Relaxed surfaces of InScAs2O8 (C2/m)

Miller indices refer to the conventional cell with roughly a = 8.3 Å, b = 5.6 Å, c = 6.8 Å, beta = 90.7°. A slab's termination, or an adsorbate's site, needn't be the most stable one. Unless it was free, the lattice is the bulk crystal's, which may come from another functional.

A (112) slab (8 As, 4 In, 32 O and 4 Sc atoms), relaxed in r2SCAN:
48
Lattice="4.9779 0 0 1.1844 11.4806 0 0 0 26.7608" pbc="T T F"
O 2.983 9.306 8.217
O 4.915 11.439 8.463
O 2.346 5.7 8.601
O 3.348 3.055 8.688
O 1.275 0.511 9.14
As 3.529 10.704 9.051
Sc 4.624 1.577 9.289
In 2.998 7.532 9.303
As 2.494 4.248 9.5
O 0.957 3.582 9.874
O 4.981 7.279 9.92
O 3.894 10.071 10.563
O 3.265 4.742 10.914
O 2.203 7.924 11.243
O 4.279 1.758 11.357
As 5.556 7.428 11.496
In 4.938 3.882 11.809
O 1.48 10.773 11.869
O 5.518 5.951 12.336
Sc 3.128 9.661 12.335
As 4.411 0.519 12.572
O 4.857 8.475 12.579
O 1.644 3.141 12.814
O 2.84 0.017 13.017
O 3.883 4.312 13.744
O 5.079 1.189 13.947
As 2.312 3.811 14.189
O 3.05 7.335 14.182
Sc 4.78 6.149 14.426
O 2.389 9.859 14.424
O 1.45 5.037 14.892
In 1.785 0.448 14.952
As 2.352 8.383 15.265
O 2.444 2.572 15.404
O 5.705 7.886 15.518
O 4.643 11.068 15.847
O 4.014 5.74 16.198
O 2.927 8.531 16.841
O 0.789 0.747 16.887
As 4.229 0.081 17.261
Sc 2.1 2.752 17.472
In 4.909 8.278 17.458
O 0.47 3.818 17.621
As 4.379 5.106 17.71
O 3.376 1.275 18.073
O 5.562 10.11 18.159
O 2.993 4.371 18.298
O 4.925 6.504 18.543

A (11-2) slab (8 As, 4 In, 32 O and 4 Sc atoms), relaxed in r2SCAN:
48
Lattice="4.9779 0 0 -1.3054 11.4148 0 0 0 26.7386" pbc="T T F"
O 1.617 4.04 7.968
O 3.686 2.081 8.305
O 2.098 10.176 8.593
As 2.208 2.702 8.83
O 1.22 7.502 8.796
O 1.337 1.277 9.081
In 4.474 0.394 9.247
Sc 1.819 5.631 9.312
As 1.315 9.015 9.559
O 3.617 6.187 10.001
O -0.228 9.62 9.965
O 2.52 3.604 10.249
O 2.144 8.75 10.99
O 0.931 5.515 11.203
O 4.327 0.104 11.381
As -0.68 5.994 11.52
O 0.171 2.648 11.64
Sc 3.796 9.513 11.799
In 1.881 3.729 12.241
O -0.648 7.467 12.388
As 4.404 1.432 12.501
O 3.638 4.881 12.564
O 2.811 1.866 12.93
O 0.415 10.213 12.868
O 2.788 9.279 13.809
O 0.207 0.931 13.871
O 1.962 6.263 14.174
As 1.196 9.713 14.238
O 1.269 3.677 14.35
In 3.718 7.415 14.498
Sc 1.803 1.631 14.939
O 0.451 8.496 15.099
As 1.302 5.15 15.219
O 1.272 11.04 15.357
O -0.309 5.629 15.535
O 3.456 2.394 15.748
O 3.08 7.54 16.49
O 1.983 4.957 16.738
O 0.849 1.524 16.774
As 4.284 2.13 17.179
Sc 3.781 5.513 17.426
In 1.126 10.75 17.491
O -0.716 9.867 17.657
O 4.379 3.642 17.942
As 3.392 8.443 17.909
O 3.502 0.968 18.145
O 1.914 9.063 18.433
O 3.983 7.104 18.771
